Relaxed crystal structures

Ba2Te3 (P-1), relaxed in r2SCAN+rVV10:
{"group": "P-1", "cell": {"a": 5.289, "b": 5.881, "c": 7.133, "alpha": 84.03, "beta": 78.66, "gamma": 73.53}, "sites": [["Ba", "2i", 0.3325, 0.2874, 0.2334], ["Te", "1a", 0, 0, 0], ["Te", "2i", 0.3014, 0.3077, 0.7226]]}

Ba2Se3 (C2/m), relaxed in r2SCAN+rVV10:
{"group": "C2/m", "cell": {"a": 8.2, "b": 6.224, "c": 6.689, "beta": 100.14}, "sites": [["Ba", "4i", 0.3171, 1, 0.7666], ["Se", "2a", 0, 1, 0], ["Se", "4i", 0.287, 1, 0.2739]]}

Sr2Te3 (P-1), relaxed in r2SCAN+rVV10:
{"group": "P-1", "cell": {"a": 4.944, "b": 5.899, "c": 6.811, "alpha": 86.26, "beta": 77.11, "gamma": 73.81}, "sites": [["Sr", "2i", 0.3309, 0.2769, 0.2367], ["Te", "1a", 0, 0, 0], ["Te", "2i", 0.3124, 0.3163, 0.7205]]}

Sr2Se3 (P-1), relaxed in r2SCAN+rVV10:
{"group": "P-1", "cell": {"a": 4.647, "b": 5.301, "c": 6.358, "alpha": 85.76, "beta": 79.23, "gamma": 74.7}, "sites": [["Sr", "2i", 0.3387, 0.2825, 0.2386], ["Se", "1a", 0, 0, 0], ["Se", "2i", 0.2892, 0.3061, 0.7273]]}

Ba2S3 (C2/m), relaxed in r2SCAN+rVV10:
{"group": "C2/m", "cell": {"a": 7.733, "b": 6.031, "c": 6.441, "beta": 99.88}, "sites": [["Ba", "4i", 0.3186, 1, 0.7637], ["S", "2a", 0, 1, 0], ["S", "4i", 0.2744, 1, 0.2685]]}

Se (P3121), relaxed in r2SCAN+rVV10:
{"group": "P3_121", "cell": {"a": 4.3, "c": 5.035}, "sites": [["Se", "3a", 0.2282, 0, "1/3"]]}
